Crystal record: Sc2VS4Cl2 (I4/mmm)

The formula and the starting structure were drawn at random, so another structure may well be more stable.

Method
PBE: plane-wave DFT (VASP), gave the structure
PET-OMat-S: machine-learned potential, relaxed for itself
LAK: meta-GGA DFT (VASP), at the PBE geometry

Computing times, on virtual CPUs of a shared server
Method | k-points | One run
PBE (VASP) | 6×6×6 | 3.6 min on 6 CPUs
LAK (VASP) | 6×6×6 | 8.3 min on 8 CPUs
PET-OMat-S | n/a | under 1 s on 1 CPU
One run is the wall time to compute the 9-atom cell from scratch, at fixed geometry with those k-points, plus any analysis of its bands, orbitals and charges, which differs between methods.

A machine-learned potential finds that this structure, once disturbed, distorts and gains at least 55 meV per atom. The formation energy's elemental references include the S8 molecule. Bulk Sc2VS4Cl2 was computed with parallel spins. At its relaxed geometry under PBE, one antiparallel start ends within 15 meV per magnetic atom, so the true order is left open.

Structure
The crystal is tetragonal (I4/mmm). Its primitive cell in POSCAR format:
Sc2VS4Cl2
1.0
-3.5692 3.5692 5.0494
3.5692 -3.5692 5.0494
3.5692 3.5692 -5.0494
S Cl Sc V
4 2 2 1
Direct
0.2726 0.7274 0
0.7274 0.2726 0
0.7274 0.7274 0.4547
0.2726 0.2726 0.5453
0.75 0.25 0.5
0.25 0.75 0.5
0.5 0 0.5
0 0.5 0.5
0.5 0.5 0

Properties
Method | Band gap (eV) | Formation energy (eV/atom) | Spin moment per atom (μB) | Volume per atom (Å³)
PBE | 0.26 | −1.342 | 0.11 | 28.59
PET-OMat-S | n/a | −1.393 | n/a | 28.62
LAK | 0.65 | n/a | 0.11 | n/a

The PBE gap is so narrow that the bands may be crossed or inverted. Local-orbital LDA in the program CP2K disagrees on the volume per atom, giving 26.37 Å³.

Stability
At 0 K, PET-OMat-S finds it unstable, with imaginary vibration at the zone centre (down to 87i cm⁻¹).